Relaxed structures: Fm-3m Pt(110) on Cmcm YGe(010)

3 cells of Pt(110) on 2 of YGe(010), with [001] along [001]; the film is strained by +2.5% and +0.2% in the plane and −1.3% along its normal. The learned potential PET-MAD placed the film on the substrate, for up to three pairs of terminations. DFT then relaxed up to 6 Å on each side of the interface, with the rest of the substrate held and the rest of the film rigid, and the same atoms of each slab alone.

The interface (Ge12Pt27Y12), relaxed in r2SCAN+rVV10:
51
Lattice="3.9422 0 0 0 8.5527 0 0 0 40.32" pbc="T T F"
Y 0.978 0.006 7.068
Y 0.978 4.282 7.068
Ge 2.949 2.143 7.505
Ge 2.949 6.419 7.505
Ge 0.981 2.14 9.359
Ge 0.981 6.416 9.359
Y 2.953 0.001 9.943
Y 2.953 4.277 9.943
Y 0.986 2.138 12.32
Y 0.986 6.414 12.32
Ge 2.957 0 12.895
Ge 2.957 4.276 12.895
Ge 0.986 0 14.703
Ge 0.986 4.276 14.703
Y 2.957 2.138 15.278
Y 2.957 6.414 15.278
Y 0.985 0.058 17.627
Y 0.985 4.217 17.626
Ge 2.956 6.415 18.091
Ge 2.956 2.138 18.508
Ge 0.985 6.411 19.713
Ge 0.985 2.136 20.3
Y 2.956 4.498 20.799
Y 2.956 8.327 20.799
Pt 0.986 6.412 22.159
Pt 0.985 0.789 22.479
Pt 0.985 3.48 22.479
Pt 2.957 5.006 23.682
Pt 2.957 7.816 23.683
Pt 2.956 2.135 23.887
Pt 0.985 6.41 25.044
Pt 0.985 0.679 25.178
Pt 0.985 3.588 25.178
Pt 2.956 5.001 26.49
Pt 2.956 7.815 26.49
Pt 2.956 2.132 26.556
Pt 0.984 0.706 27.89
Pt 0.984 3.557 27.89
Pt 0.984 6.408 27.89
Pt 2.956 2.131 29.233
Pt 2.956 4.982 29.233
Pt 2.956 7.833 29.233
Pt 0.986 0.707 30.591
Pt 0.986 3.558 30.591
Pt 0.986 6.409 30.591
Pt 2.962 2.132 32.089
Pt 2.962 4.982 32.089
Pt 2.962 7.833 32.089
Pt 0.993 0.705 33.23
Pt 0.993 3.556 33.23
Pt 0.993 6.407 33.23

The strained slab of Fm-3m Pt(110) alone (Pt27), relaxed in r2SCAN+rVV10:
27
Lattice="3.9422 0 0 0 8.5527 0 0 0 24" pbc="T T F"
Pt 0.99 0.702 6.703
Pt 0.99 3.554 6.703
Pt 0.99 6.404 6.703
Pt 2.961 2.128 7.806
Pt 2.961 4.979 7.807
Pt 2.961 7.829 7.807
Pt 0.988 0.701 9.328
Pt 0.988 3.552 9.328
Pt 0.988 6.403 9.328
Pt 2.958 2.126 10.629
Pt 2.958 4.977 10.629
Pt 2.958 7.828 10.63
Pt 0.987 0.701 12.008
Pt 0.987 3.552 12.008
Pt 0.987 6.403 12.008
Pt 2.959 2.127 13.351
Pt 2.959 4.978 13.351
Pt 2.959 7.828 13.351
Pt 0.989 0.702 14.709
Pt 0.989 3.553 14.709
Pt 0.989 6.404 14.709
Pt 2.964 2.127 16.208
Pt 2.964 4.978 16.208
Pt 2.964 7.829 16.208
Pt 0.995 0.7 17.349
Pt 0.995 3.551 17.349
Pt 0.995 6.402 17.349

The interface (Ge12Pt27Y12), relaxed in r2SCAN+rVV10:
51
Lattice="3.9422 0 0 0 8.5527 0 0 0 40.32" pbc="T T F"
Ge 0.979 4.275 6.7
Ge 0.979 8.551 6.7
Y 2.95 2.137 6.93
Y 2.95 6.414 6.93
Y 0.985 4.274 9.52
Y 0.985 8.551 9.52
Ge 2.956 2.138 10.139
Ge 2.956 6.414 10.139
Ge 0.986 2.138 11.91
Ge 0.986 6.414 11.91
Y 2.957 0 12.485
Y 2.957 4.276 12.485
Y 0.986 2.138 14.869
Y 0.986 6.414 14.869
Ge 2.957 0 15.444
Ge 2.957 4.276 15.444
Ge 0.977 0.018 17.254
Ge 0.977 4.255 17.251
Y 2.957 6.414 17.728
Y 2.95 2.137 17.934
Ge 2.858 6.381 20.334
Ge 2.865 2.107 20.812
Y 0.892 4.419 20.931
Y 0.892 8.35 20.917
Pt 2.859 6.38 22.699
Pt 2.859 0.699 22.808
Pt 2.859 3.502 22.815
Pt 0.886 4.956 24.053
Pt 0.886 7.8 24.053
Pt 0.886 2.099 24.18
Pt 2.855 6.374 25.443
Pt 2.855 0.652 25.516
Pt 2.855 3.544 25.518
Pt 0.882 4.959 26.847
Pt 0.882 7.786 26.847
Pt 0.882 2.096 26.886
Pt 2.852 0.67 28.243
Pt 2.852 3.521 28.243
Pt 2.852 6.372 28.243
Pt 0.882 2.096 29.586
Pt 0.882 4.947 29.586
Pt 0.882 7.798 29.586
Pt 2.854 0.671 30.944
Pt 2.854 3.522 30.944
Pt 2.854 6.373 30.944
Pt 0.887 2.096 32.443
Pt 0.887 4.947 32.443
Pt 0.887 7.798 32.443
Pt 2.861 0.669 33.584
Pt 2.861 3.52 33.584
Pt 2.861 6.371 33.584
